Relaxed point defects in Si3N4 (P63/m)

Each is one defect in a periodic cell, named by the atoms that it adds and removes. Nearby atoms may have rearranged, and its site needn't be the most stable one. Unless it was free, the lattice is the bulk crystal's, which may come from another functional.

One interstitial Fe atom (FeN48Si36, charge +2, atomic moments summing to 3.8 μB), relaxed in r2SCAN:
85
Lattice="3.8028 -6.5867 5.8113 -7.6057 0 5.8113 -3.8028 -6.5867 -5.8113" pbc="T T T"
N -2.776 -8.778 -2.183
N -6.229 -6.386 -2.184
N -2.434 -4.588 -2.183
N -1.023 -10.987 -0.721
Si -3.597 -9.26 -0.731
N -5.185 -8.565 -0.729
N -9.026 -6.798 -0.719
N -1.42 -6.781 -0.727
Si -6.239 -5.435 -0.731
Si -1.607 -5.057 -0.729
N -4.844 -4.405 -0.728
N -1.397 -1.971 -0.718
Si -0.216 -10.489 0.738
N -7.62 -8.787 0.737
N -2.786 -8.763 0.721
N -0.003 -8.776 0.735
Si -6.022 -8.111 0.722
Si -8.997 -7.747 0.738
Si -1.391 -7.733 0.724
N -6.21 -6.387 0.72
N -2.444 -4.604 0.721
Si -4.032 -3.908 0.723
N -3.822 -2.184 0.736
Si -2.23 -1.515 0.738
Si -2.418 -12.02 2.182
Si -5.376 -11.612 2.151
N -3.8 -10.973 2.181
N -1.027 -10.998 2.179
Si -3.596 -9.25 2.17
N -5.195 -8.58 2.175
N -9.039 -6.792 2.179
N -1.4 -6.782 2.176
Si -6.229 -5.444 2.169
Si 1.32 -5.418 2.151
Si -9.222 -5.078 2.183
Si -1.617 -5.062 2.169
N -7.622 -4.41 2.179
N -4.853 -4.39 2.176
N -0.024 -4.377 2.179
Si -7.388 -2.73 2.153
Si 0.194 -2.658 2.182
N -1.384 -1.962 2.179
N -6.312 -11.308 3.621
Si -0.231 -10.504 3.634
N -7.613 -8.758 3.625
N -2.799 -8.757 3.625
N -0.026 -8.781 3.623
Si -6.013 -8.09 3.62
Si -9.006 -7.724 3.635
Si -1.408 -7.735 3.621
N -6.197 -6.376 3.625
N 1.525 -6.382 3.618
N -2.442 -4.62 3.625
Si -4.021 -3.923 3.622
N -3.802 -2.204 3.624
N -6.658 -2.068 3.619
Si -2.209 -1.519 3.634
Si -7.847 -10.437 3.651
Si 1.55 -8.143 3.653
Si -5.146 -1.163 3.652
Si -5.4 -11.663 5.104
N -3.824 -10.979 5.069
Si -3.61 -9.266 5.065
N -5.196 -8.566 5.075
N -1.413 -6.791 5.078
Si -6.238 -5.42 5.066
Si 1.378 -5.417 5.1
Si -1.596 -5.066 5.066
N -7.615 -4.381 5.067
N -4.839 -4.398 5.077
N -0.004 -4.397 5.067
Si -7.422 -2.674 5.102
N -6.237 -11.189 6.54
N -2.803 -8.768 6.525
Si -6.032 -8.091 6.512
Si -1.401 -7.751 6.515
N -6.209 -6.37 6.523
N 1.389 -6.378 6.537
N -2.43 -4.611 6.522
Si -4.01 -3.908 6.513
N -6.593 -2.184 6.538
N -5.12 -8.447 7.994
N -1.548 -6.787 7.997
N -4.774 -4.514 7.997
Fe -3.814 -6.584 8.715

One interstitial Fe atom (FeN48Si36, atomic moments summing to 2.2 μB), relaxed in r2SCAN:
85
Lattice="3.8028 -6.5867 5.8113 -7.6057 0 5.8113 -3.8028 -6.5867 -5.8113" pbc="T T T"
N -2.783 -8.766 -2.183
N -6.199 -6.385 -2.184
N -2.426 -4.615 -2.182
N -1.039 -10.963 -0.706
Si -3.59 -9.263 -0.73
N -5.176 -8.556 -0.731
N -8.973 -6.795 -0.706
N -1.415 -6.794 -0.73
Si -6.224 -5.437 -0.731
Si -1.593 -5.067 -0.729
N -4.819 -4.417 -0.73
N -1.398 -2.01 -0.708
Si -0.21 -10.491 0.734
N -7.606 -8.79 0.729
N -2.785 -8.762 0.724
N 0.004 -8.78 0.729
Si -6.013 -8.111 0.722
Si -8.98 -7.748 0.734
Si -1.38 -7.741 0.724
N -6.193 -6.384 0.722
N -2.429 -4.62 0.724
Si -4.015 -3.914 0.723
N -3.809 -2.195 0.729
Si -2.219 -1.527 0.733
Si -2.42 -12.018 2.181
Si -5.412 -11.654 2.16
N -3.808 -10.986 2.175
N -1.021 -10.992 2.183
Si -3.595 -9.268 2.171
N -5.179 -8.562 2.175
N -9.007 -6.795 2.184
N -1.407 -6.794 2.177
Si -6.226 -5.431 2.171
Si 1.39 -5.45 2.158
Si -9.195 -5.071 2.182
Si -1.587 -5.069 2.172
N -7.606 -4.386 2.176
N -4.823 -4.412 2.176
N 0.009 -4.396 2.175
Si -7.387 -2.663 2.159
Si 0.208 -2.677 2.181
N -1.38 -1.981 2.182
N -6.241 -11.241 3.641
Si -7.821 -10.516 3.648
Si -0.208 -10.498 3.633
N -7.606 -8.792 3.629
N -2.781 -8.773 3.621
N 0.005 -8.78 3.629
Si -6.016 -8.107 3.622
Si 1.606 -8.107 3.646
Si -8.986 -7.747 3.633
Si -1.383 -7.746 3.624
N -6.206 -6.383 3.62
N 1.448 -6.375 3.638
N -2.421 -4.61 3.621
Si -4.01 -3.914 3.623
N -3.81 -2.195 3.629
N -6.616 -2.145 3.638
Si -2.214 -1.522 3.632
Si -5.192 -1.145 3.647
Si -5.391 -11.667 5.098
N -3.805 -10.985 5.077
Si -3.592 -9.273 5.071
N -5.175 -8.559 5.072
N -1.413 -6.792 5.074
Si -6.233 -5.43 5.069
Si 1.39 -5.425 5.097
Si -1.583 -5.063 5.071
N -7.607 -4.388 5.075
N -4.822 -4.418 5.072
N 0.006 -4.394 5.075
Si -7.408 -2.673 5.097
N -6.232 -11.204 6.544
N -2.762 -8.806 6.511
Si -6.016 -8.095 6.518
Si -1.393 -7.752 6.519
N -6.246 -6.383 6.509
N 1.411 -6.385 6.542
N -2.401 -4.574 6.51
Si -4 -3.92 6.518
N -6.587 -2.176 6.543
N -5.159 -8.509 7.978
N -1.462 -6.802 7.98
N -4.785 -4.458 7.979
Fe -3.808 -6.577 8.686

One interstitial Fe atom (FeN48Si36, charge -2), loosely relaxed in r2SCAN:
85
Lattice="3.8028 -6.5867 5.8113 -7.6057 0 5.8113 -3.8028 -6.5867 -5.8113" pbc="T T T"
N -2.809 -8.778 -2.169
N -6.187 -6.367 -2.19
N -2.451 -4.548 -2.181
Si -1.573 -5.065 -0.766
N -4.835 -4.349 -0.753
N -1.029 -11.107 -0.691
Si -3.625 -9.258 -0.724
N -5.212 -8.578 -0.729
N -8.993 -6.798 -0.707
N -1.464 -6.807 -0.725
Si -6.203 -5.402 -0.747
N -1.386 -1.923 -0.728
Si -0.214 -10.517 0.724
N -2.828 -8.757 0.734
N -0.042 -8.794 0.741
Si -1.414 -7.747 0.727
N -6.065 -6.359 0.652
N -2.443 -4.603 0.703
Si -4.013 -3.87 0.698
N -3.808 -2.16 0.682
Si -2.224 -1.502 0.725
N -7.613 -8.749 0.758
Si -6.022 -8.08 0.752
Si -8.991 -7.729 0.753
N -7.593 -4.338 2.097
N -4.844 -4.274 2.131
Si -2.438 -12.003 2.181
Si -5.401 -11.665 2.179
N -3.819 -10.972 2.186
N -1.036 -10.99 2.176
Si -3.661 -9.24 2.19
N -5.249 -8.611 2.184
N -9.055 -6.796 2.212
N -1.449 -6.781 2.173
Si -6.128 -5.471 2.162
Si 1.349 -5.443 2.182
Si -9.17 -5.052 2.218
Si -1.628 -5.055 2.164
N -0.029 -4.39 2.191
Si 0.193 -2.672 2.189
N -1.394 -1.967 2.177
N -6.244 -11.33 3.643
Si -7.831 -10.676 3.648
Si -0.229 -10.458 3.615
N -2.827 -8.741 3.63
N -0.035 -8.746 3.617
Si 1.566 -8.091 3.626
Si -6.186 -8.01 3.629
Si -8.91 -7.875 3.649
Si -1.428 -7.724 3.625
N 1.355 -6.373 3.646
N -5.468 -6.302 3.646
Fe -7.445 -6.242 3.588
N -2.468 -4.61 3.626
Si -4.057 -3.891 3.632
N -3.81 -2.17 3.626
N -6.615 -2.129 3.632
Si -2.225 -1.508 3.637
Si -5.192 -1.143 3.636
N -7.659 -9.03 3.66
Si -5.383 -11.662 5.105
N -3.801 -10.97 5.064
Si -3.661 -9.234 5.078
N -5.262 -8.621 5.084
N -1.434 -6.772 5.074
Si -6.14 -5.47 5.086
Si 1.33 -5.447 5.104
Si -1.633 -5.052 5.082
N -0.035 -4.39 5.101
N -7.602 -4.348 5.148
N -4.853 -4.274 5.132
Si -7.405 -2.649 5.094
N -2.827 -8.7 6.515
Si -6.051 -8.108 6.515
Si -1.401 -7.73 6.521
N -2.455 -4.622 6.548
N -6.236 -11.219 6.551
N -6.167 -6.388 6.579
N 1.362 -6.378 6.559
Si -4.027 -3.872 6.57
N -6.611 -2.134 6.559
Si -3.615 -9.226 7.976
N -5.212 -8.541 7.994
N -1.399 -6.797 7.978
N -4.837 -4.476 7.987

One interstitial Fe atom (FeN48Si36, charge -4), loosely relaxed in r2SCAN:
85
Lattice="3.8028 -6.5867 5.8113 -7.6057 0 5.8113 -3.8028 -6.5867 -5.8113" pbc="T T T"
N -2.78 -8.789 -2.197
N -6.153 -6.392 -2.17
N -2.42 -4.661 -2.161
Si -3.573 -9.283 -0.735
N -5.108 -8.515 -0.732
N -1.418 -6.853 -0.747
N -9.147 -6.687 -0.725
Si -6.182 -5.462 -0.727
Si -1.589 -5.132 -0.721
N -4.781 -4.437 -0.719
N -1.371 -2.027 -0.722
N -1.055 -10.912 -0.619
Si -9.002 -7.728 0.631
N -7.613 -8.754 0.671
N -2.766 -8.792 0.731
N 0.035 -8.793 0.739
Si -6.002 -8.139 0.699
Si -1.362 -7.79 0.716
N -6.189 -6.411 0.713
N -2.429 -4.693 0.722
Si -3.996 -3.94 0.738
N -3.759 -2.241 0.698
Si -2.186 -1.535 0.731
Si -0.208 -10.499 0.783
N -5.136 -8.523 2.15
Si 1.362 -5.411 2.11
Si -2.513 -12.038 2.191
N -3.865 -11.006 2.155
N -1.037 -11.011 2.219
Si -3.604 -9.33 2.175
N -9.03 -6.831 2.156
N -1.377 -6.847 2.169
Si -6.202 -5.497 2.18
Si -9.183 -5.109 2.204
Si -1.6 -5.13 2.179
N -4.803 -4.482 2.158
N -7.59 -4.448 2.205
N -0.044 -4.409 2.164
Si -7.365 -2.727 2.196
Si 0.225 -2.696 2.161
N -1.323 -1.945 2.161
Si -0.196 -10.52 3.642
N -7.619 -8.861 3.615
N -2.76 -8.791 3.634
N 0.042 -8.8 3.625
Si -6.003 -8.264 3.634
Si 1.649 -8.095 3.636
Si -8.963 -7.812 3.595
Si -1.356 -7.77 3.648
N -6.221 -6.47 3.613
N 1.441 -6.369 3.616
N -2.435 -4.776 3.61
Si -3.977 -3.909 3.607
N -3.676 -2.316 3.621
Si -2.24 -1.559 3.626
Si -7.697 -10.671 3.681
N -6.565 -2.309 3.651
N -5.912 -10.687 3.818
Si -6.215 -5.49 5.043
N -4.825 -4.483 5.017
N 0.027 -4.414 5.043
Si -3.537 -9.25 5.119
N -5.085 -8.467 5.128
N -1.368 -6.83 5.108
Si 1.435 -5.418 5.095
Si -1.569 -5.089 5.07
N -7.613 -4.457 5.085
Si -7.389 -2.747 5.075
Si -5.321 -11.545 5.152
N -3.698 -10.965 5.197
N -2.39 -4.459 6.416
Si -5.989 -8.104 6.54
N -6.29 -6.412 6.503
N 1.438 -6.4 6.529
Si -4.031 -3.902 6.451
N -6.587 -2.201 6.505
N -6.201 -11.145 6.619
N -2.723 -8.784 6.578
Si -1.307 -7.744 6.622
N -4.982 -4.273 7.817
N -5.153 -8.576 7.98
N -1.227 -6.791 7.999
Si -1.928 -5.13 8.029
Fe -4.047 -5.952 8.61
Si -2.439 -7.135 9.364

One interstitial Fe atom (FeN48Si36, charge -3, atomic moments summing to 1.1 μB), loosely relaxed in r2SCAN:
85
Lattice="3.8028 -6.5867 5.8113 -7.6057 0 5.8113 -3.8028 -6.5867 -5.8113" pbc="T T T"
N -2.777 -8.795 -2.19
N -6.149 -6.386 -2.169
N -2.422 -4.653 -2.166
N -1.028 -10.969 -0.672
Si -3.581 -9.276 -0.731
N -5.123 -8.526 -0.725
N -1.42 -6.85 -0.749
N -9.163 -6.691 -0.725
Si -6.18 -5.451 -0.731
Si -1.597 -5.13 -0.722
N -4.783 -4.426 -0.726
N -1.363 -2.014 -0.717
Si -9.009 -7.726 0.639
N -2.762 -8.794 0.73
N 0.026 -8.795 0.726
N -7.612 -8.748 0.679
Si -6.001 -8.12 0.703
Si -1.364 -7.78 0.715
N -6.191 -6.398 0.711
N -2.431 -4.688 0.727
Si -3.996 -3.938 0.735
N -3.757 -2.238 0.699
Si -2.185 -1.533 0.736
Si -0.207 -10.502 0.752
Si 1.352 -5.418 2.119
Si -2.484 -12.038 2.193
N -3.845 -10.998 2.161
N -1.032 -11.005 2.196
Si -3.597 -9.309 2.176
N -5.143 -8.528 2.152
N -9.034 -6.826 2.155
N -1.376 -6.838 2.171
Si -6.207 -5.477 2.175
Si -9.187 -5.103 2.199
Si -1.603 -5.121 2.187
N -4.806 -4.47 2.16
N -7.598 -4.434 2.196
N -0.038 -4.403 2.172
Si -7.364 -2.715 2.2
Si 0.218 -2.688 2.17
N -1.327 -1.943 2.168
Si -7.712 -10.687 3.627
Si -0.196 -10.514 3.631
N -7.611 -8.862 3.61
N -2.76 -8.782 3.633
N 0.04 -8.794 3.62
Si -6.01 -8.226 3.629
Si 1.64 -8.094 3.648
Si -8.962 -7.812 3.598
Si -1.356 -7.764 3.645
N -6.225 -6.451 3.61
N 1.431 -6.362 3.627
N -2.439 -4.76 3.626
Si -3.988 -3.893 3.61
N -3.693 -2.297 3.628
Si -2.247 -1.556 3.629
N -6.547 -2.335 3.661
N -5.937 -10.751 3.776
Si -6.225 -5.48 5.045
N -4.831 -4.471 5.033
Si -5.321 -11.549 5.148
Si -3.54 -9.243 5.117
N -5.1 -8.48 5.117
N -1.366 -6.828 5.109
Si 1.406 -5.42 5.105
Si -1.589 -5.096 5.089
N -7.622 -4.456 5.089
N 0.006 -4.408 5.073
Si -7.389 -2.753 5.082
N -3.706 -10.96 5.176
Si -5.998 -8.102 6.534
N -6.29 -6.405 6.502
N 1.431 -6.397 6.535
N -2.438 -4.548 6.483
Si -4.04 -3.877 6.452
N -6.579 -2.216 6.515
N -6.197 -11.133 6.603
N -2.728 -8.769 6.576
Si -1.302 -7.747 6.612
N -4.923 -4.32 7.865
N -5.14 -8.525 7.985
N -1.221 -6.783 7.995
Si -1.784 -5.101 8.056
Fe -4.049 -6.113 8.549
Si -2.385 -7.182 9.359

One interstitial Fe atom (FeN48Si36, charge -1, atomic moments summing to 1.1 μB), loosely relaxed in r2SCAN:
85
Lattice="3.8028 -6.5867 5.8113 -7.6057 0 5.8113 -3.8028 -6.5867 -5.8113" pbc="T T T"
N -2.785 -8.786 -2.18
N -6.172 -6.378 -2.181
N -2.559 -4.516 -2.181
Si -1.634 -5.041 -0.803
N -1.039 -11.003 -0.719
Si -3.6 -9.267 -0.731
N -5.189 -8.582 -0.743
N -9.019 -6.797 -0.722
N -1.474 -6.801 -0.721
Si -6.22 -5.435 -0.722
N -4.883 -4.34 -0.724
N -1.39 -1.944 -0.731
Si -0.228 -10.492 0.729
N -7.61 -8.762 0.735
N -2.804 -8.768 0.728
N -0.022 -8.772 0.736
Si -6.008 -8.12 0.723
Si -9 -7.74 0.729
Si -1.407 -7.739 0.731
N -6.095 -6.394 0.702
N -2.455 -4.6 0.697
Si -4.024 -3.878 0.712
N -3.814 -2.165 0.708
Si -2.219 -1.51 0.722
N -5.214 -8.682 2.146
Si -1.617 -5.047 2.149
N -7.617 -4.376 2.096
Si -2.434 -12.02 2.18
Si -5.411 -11.659 2.187
N -3.817 -11.001 2.19
N -1.082 -10.947 2.169
Si -3.607 -9.289 2.174
N -9.068 -6.802 2.182
N -1.457 -6.773 2.171
Si -6.12 -5.476 2.191
Si 1.375 -5.431 2.172
N -0.014 -4.395 2.178
N -4.819 -4.338 2.167
Si -7.413 -2.673 2.179
Si 0.204 -2.68 2.177
N -1.383 -1.973 2.172
Si -9.241 -5.044 2.251
N -6.249 -11.25 3.646
Si -7.823 -10.541 3.64
Si -0.31 -10.416 3.627
N -7.596 -8.841 3.64
N -2.823 -8.758 3.635
N -0.055 -8.716 3.628
Si -5.981 -8.18 3.636
Si 1.561 -8.092 3.634
Si -8.963 -7.782 3.635
Si -1.442 -7.702 3.63
N -5.629 -6.513 3.633
N 1.394 -6.365 3.635
Fe -7.598 -5.863 3.627
N -2.435 -4.597 3.622
Si -4.016 -3.886 3.629
N -6.601 -2.171 3.633
N -3.804 -2.172 3.627
Si -2.212 -1.515 3.627
Si -5.198 -1.153 3.634
Si -5.412 -11.66 5.115
N -3.812 -11.007 5.08
Si -3.608 -9.292 5.1
N -5.219 -8.685 5.125
N -1.453 -6.771 5.087
Si -6.122 -5.476 5.069
Si 1.363 -5.429 5.089
Si -1.616 -5.049 5.085
N -0.017 -4.394 5.097
N -4.813 -4.345 5.097
Si -7.41 -2.671 5.087
N -7.617 -4.373 5.154
N -2.807 -8.741 6.536
Si -6.023 -8.122 6.545
Si -1.404 -7.73 6.533
N 1.403 -6.376 6.542
N -2.446 -4.617 6.546
N -6.604 -2.164 6.541
N -6.27 -11.225 6.559
N -6.133 -6.393 6.556
Si -4.018 -3.887 6.55
N -5.201 -8.555 8.011
N -1.424 -6.794 7.99
N -4.834 -4.406 7.993

One interstitial Fe atom (FeN48Si36, charge +1, atomic moments summing to 2.9 μB), relaxed in r2SCAN:
85
Lattice="3.8028 -6.5867 5.8113 -7.6057 0 5.8113 -3.8028 -6.5867 -5.8113" pbc="T T T"
N -2.787 -8.769 -2.183
N -6.219 -6.382 -2.185
N -2.436 -4.599 -2.182
N -1.036 -10.977 -0.716
Si -3.601 -9.257 -0.731
N -5.189 -8.559 -0.731
N -9.014 -6.792 -0.716
N -1.422 -6.786 -0.728
Si -6.235 -5.433 -0.731
Si -1.607 -5.062 -0.73
N -4.837 -4.408 -0.729
N -1.398 -1.982 -0.717
Si -0.22 -10.489 0.733
N -7.618 -8.781 0.729
N -2.793 -8.76 0.722
N -0.009 -8.776 0.731
Si -6.022 -8.106 0.722
Si -8.997 -7.743 0.734
Si -1.394 -7.735 0.724
N -6.208 -6.382 0.72
N -2.441 -4.61 0.723
Si -4.029 -3.911 0.724
N -3.818 -2.191 0.731
Si -2.229 -1.518 0.732
Si -2.424 -12.016 2.18
Si -5.394 -11.633 2.157
N -3.809 -10.975 2.177
N -1.03 -10.993 2.179
Si -3.601 -9.254 2.172
N -5.194 -8.569 2.175
N -9.028 -6.789 2.18
N -1.41 -6.786 2.177
Si -6.233 -5.436 2.171
Si 1.349 -5.427 2.157
Si -9.213 -5.069 2.182
Si -1.61 -5.064 2.173
N -7.618 -4.395 2.178
N -4.843 -4.399 2.176
N -0.015 -4.385 2.178
Si -7.397 -2.693 2.158
Si 0.196 -2.666 2.181
N -1.388 -1.969 2.178
N -6.278 -11.267 3.629
Si -7.837 -10.475 3.646
Si -0.226 -10.5 3.633
N -7.617 -8.773 3.626
N -2.797 -8.762 3.625
N -0.017 -8.78 3.627
Si -6.022 -8.099 3.622
Si 1.568 -8.122 3.646
Si -9.002 -7.733 3.633
Si -1.402 -7.739 3.623
N -6.207 -6.379 3.624
N 1.48 -6.375 3.629
N -2.439 -4.613 3.626
Si -4.022 -3.916 3.623
N -3.811 -2.196 3.626
N -6.639 -2.111 3.63
Si -2.217 -1.518 3.631
Si -5.175 -1.154 3.647
Si -5.399 -11.658 5.098
N -3.818 -10.979 5.073
Si -3.607 -9.266 5.071
N -5.193 -8.561 5.075
N -1.418 -6.79 5.076
Si -6.238 -5.425 5.069
Si 1.373 -5.417 5.098
Si -1.597 -5.064 5.071
N -7.617 -4.387 5.074
N -4.836 -4.403 5.076
N -0.008 -4.39 5.072
Si -7.418 -2.677 5.098
N -6.24 -11.194 6.54
N -2.79 -8.777 6.52
Si -6.033 -8.096 6.517
Si -1.397 -7.75 6.517
N -6.22 -6.375 6.519
N 1.395 -6.378 6.538
N -2.429 -4.6 6.52
Si -4.014 -3.905 6.518
N -6.596 -2.179 6.539
N -5.154 -8.487 7.986
N -1.502 -6.793 7.986
N -4.793 -4.47 7.986
Fe -3.814 -6.584 8.714

One interstitial Fe atom (FeN48Si36, charge +3, atomic moments summing to 4.6 μB), relaxed in r2SCAN:
85
Lattice="3.8028 -6.5867 5.8113 -7.6057 0 5.8113 -3.8028 -6.5867 -5.8113" pbc="T T T"
N -2.774 -8.78 -2.184
N -6.235 -6.388 -2.184
N -2.431 -4.583 -2.183
N -1.024 -10.984 -0.719
Si -3.596 -9.253 -0.732
N -5.187 -8.568 -0.729
N -9.024 -6.8 -0.721
N -1.414 -6.779 -0.726
Si -6.237 -5.439 -0.731
Si -1.61 -5.057 -0.73
N -4.845 -4.406 -0.727
N -1.401 -1.968 -0.72
Si -0.215 -10.494 0.74
N -7.622 -8.792 0.735
N -2.784 -8.762 0.719
N 0 -8.776 0.744
Si -6.02 -8.111 0.722
Si -9.001 -7.746 0.739
Si -1.392 -7.729 0.724
N -6.216 -6.389 0.719
N -2.443 -4.6 0.721
Si -4.034 -3.916 0.725
N -3.824 -2.186 0.74
Si -2.229 -1.513 0.739
Si -5.365 -11.608 2.148
Si 1.312 -5.42 2.149
Si -7.387 -2.732 2.149
Si -2.409 -12.023 2.183
N -3.791 -10.969 2.181
N -1.024 -11 2.18
Si -3.595 -9.239 2.168
N -5.199 -8.585 2.175
N -9.034 -6.791 2.179
N -1.394 -6.78 2.177
Si -6.228 -5.447 2.168
Si -9.224 -5.079 2.182
Si -1.624 -5.064 2.17
N -7.623 -4.411 2.18
N -4.855 -4.389 2.177
N -0.027 -4.373 2.182
Si 0.193 -2.648 2.183
N -1.386 -1.962 2.177
N -6.319 -11.32 3.612
Si -0.232 -10.516 3.636
N -7.612 -8.757 3.624
N -2.802 -8.754 3.624
N -0.036 -8.786 3.623
Si -6.01 -8.089 3.622
Si -9.007 -7.722 3.635
Si -1.418 -7.731 3.621
N -6.201 -6.377 3.625
N 1.53 -6.383 3.616
N -2.441 -4.62 3.626
Si -4.02 -3.934 3.621
N -3.8 -2.208 3.621
N -6.666 -2.047 3.614
Si -2.202 -1.518 3.634
Si -7.848 -10.436 3.655
Si 1.539 -8.147 3.655
Si -5.138 -1.162 3.654
Si -5.406 -11.669 5.102
N -3.827 -10.979 5.06
Si -3.612 -9.26 5.064
N -5.198 -8.568 5.078
N -1.406 -6.79 5.077
Si -6.234 -5.422 5.065
Si 1.384 -5.419 5.102
Si -1.598 -5.068 5.065
N -7.613 -4.376 5.068
N -4.839 -4.397 5.077
N -0.002 -4.396 5.064
Si -7.423 -2.666 5.104
N -6.234 -11.186 6.537
N -2.802 -8.77 6.523
Si -6.026 -8.086 6.514
Si -1.407 -7.749 6.512
N -6.211 -6.368 6.524
N 1.383 -6.378 6.537
N -2.426 -4.614 6.524
Si -4.01 -3.915 6.512
N -6.594 -2.184 6.538
N -5.113 -8.434 8.003
N -1.553 -6.785 7.999
N -4.766 -4.535 8.001
Fe -3.814 -6.584 8.714
